Relaxed surfaces of LaAgC2O6 (Pmc21)

Miller indices refer to the conventional cell with roughly a = 5.2 Å, b = 6.5 Å, c = 7.3 Å. A slab's termination, or an adsorbate's site, needn't be the most stable one. Unless it was free, the lattice is the bulk crystal's, which may come from another functional.

A (110) slab (6 Ag, 12 C, 6 La and 36 O atoms), relaxed in r2SCAN+rVV10:
60
Lattice="7.38 0 0 0 8.2247 0 0 0 27.6658" pbc="T T F"
Ag 5.453 6.845 8.081
O 0.979 5.102 8.423
O 6.767 0.338 8.701
O 2.445 1.821 8.667
La 0.313 2.719 8.696
O 3.571 8.115 8.854
C 3.16 0.99 9.333
O 5.603 3.643 9.335
O 4.227 5.401 9.313
C 1.152 5.267 9.666
C 5.063 4.641 9.927
C 6.747 0.287 9.996
O 1.498 6.356 10.241
O 0.873 4.254 10.473
O 3.431 1.228 10.592
O 7.237 1.312 10.617
O 6.232 7.534 10.634
O 5.328 4.923 11.166
La 3.724 7.036 11.227
Ag 5.298 2.313 11.729
Ag 1.736 2.196 11.907
La 0.087 5.777 12.377
O 1.588 7.9 12.553
O 2.62 5.298 12.834
O 7.161 3.246 12.88
O 3.493 3.235 13.057
O 4.302 0.499 13.214
O 5.336 6.771 13.32
C 3.199 4.396 13.539
C 1.312 8.164 13.777
C 5.002 7.878 13.889
C 6.889 3.422 14.127
O 1.646 1.047 14.345
O 0.612 7.319 14.452
O 7.183 4.583 14.609
O 6.31 2.52 14.832
O 3.471 4.572 14.786
O 5.278 8.143 15.112
La 3.777 2.041 15.289
Ag 5.426 5.622 15.759
Ag 1.608 5.505 15.937
La 0.034 0.782 16.439
O 1.638 2.895 16.499
O 2.542 0.284 17.032
O 3.547 6.506 17.048
O 7.121 6.59 17.074
O 4.563 3.564 17.193
O 5.188 1.461 17.425
C 1.373 3.177 17.739
C 3.057 7.531 17.669
C 4.842 2.551 18
O 1.913 4.175 18.331
C 6.85 6.828 18.333
O 0.537 2.417 18.353
O 7.261 7.928 18.812
La 4.003 5.099 18.969
O 6.135 5.997 18.999
O 3.077 7.48 18.965
O 4.669 2.716 19.243
Ag 1.763 0.973 19.584

A (110) slab (10 Ag, 20 C, 10 La and 60 O atoms), relaxed in r2SCAN+rVV10 with the first 40 atoms held:
100
Lattice="7.38 0 0 0 8.2247 0 0 0 35.6893" pbc="T T F"
C 4.991 7.834 13.982
O 1.613 1.098 14.242
C 6.863 3.479 14.177
O 0.585 7.371 14.353
O 7.139 4.647 14.64
O 3.449 4.534 14.73
O 6.289 2.58 14.896
O 5.303 8.134 15.193
La 3.758 2.049 15.32
Ag 1.631 5.519 15.834
Ag 5.321 5.507 15.844
La 0.068 0.752 16.358
O 1.613 2.892 16.485
O 2.599 0.222 16.781
O 7.139 6.492 16.948
O 3.449 6.38 17.038
O 4.275 3.655 17.325
O 5.303 1.703 17.435
C 3.173 7.548 17.5
C 1.301 3.192 17.695
C 4.991 2.818 17.994
C 6.863 6.687 18.189
O 1.613 4.307 18.254
O 0.585 2.355 18.365
O 3.449 7.743 18.742
O 7.139 7.855 18.652
O 6.289 5.788 18.908
O 5.303 3.118 19.205
La 3.758 5.258 19.332
Ag 1.631 0.503 19.846
Ag 5.321 0.491 19.855
La 0.068 3.961 20.369
O 1.613 6.101 20.497
O 2.599 3.431 20.793
O 3.449 1.364 21.049
O 7.139 1.476 20.959
O 4.275 6.864 21.336
O 5.303 4.912 21.447
C 3.173 2.532 21.512
C 1.301 6.401 21.707
Ag 5.447 6.823 8.111
O 0.978 5.07 8.42
O 6.765 0.309 8.739
O 2.43 1.796 8.699
La 0.299 2.699 8.705
O 3.568 8.096 8.871
O 4.219 5.383 9.338
C 3.163 0.971 9.355
O 5.594 3.624 9.353
C 1.142 5.246 9.664
C 5.058 4.622 9.947
C 6.736 0.276 10.033
O 1.49 6.335 10.232
O 0.846 4.238 10.474
O 3.455 1.215 10.607
O 7.209 1.313 10.646
O 6.225 7.526 10.682
O 5.33 4.906 11.185
La 3.72 7.022 11.255
Ag 5.319 2.279 11.786
Ag 1.728 2.232 11.854
La 0.069 5.78 12.373
O 1.615 7.907 12.481
O 2.609 5.246 12.773
O 7.151 3.275 12.937
O 3.502 3.19 13.016
O 4.278 0.451 13.311
O 5.314 6.728 13.414
C 3.193 4.35 13.483
C 1.304 8.206 13.686
C 4.994 6.028 22.004
C 6.883 1.66 22.206
O 1.624 7.507 22.276
O 0.588 5.559 22.378
O 7.192 2.821 22.674
O 3.461 2.735 22.752
O 6.299 0.765 22.916
O 5.305 6.328 23.208
La 3.759 0.231 23.316
Ag 5.418 3.778 23.835
Ag 1.629 3.732 23.904
La 0.03 7.213 24.435
O 1.64 1.104 24.504
O 3.519 4.698 25.044
O 2.535 6.709 25.007
O 7.145 4.795 25.082
O 4.536 1.772 25.215
O 5.18 7.9 25.458
C 1.368 1.389 25.742
C 3.046 5.735 25.657
C 4.831 0.765 26.026
O 1.904 2.386 26.337
C 6.853 5.04 26.334
O 0.53 0.627 26.351
O 7.258 6.139 26.818
La 3.989 3.312 26.985
O 6.12 4.214 26.99
O 3.075 5.702 26.95
O 4.668 0.941 27.269
Ag 1.757 7.412 27.578
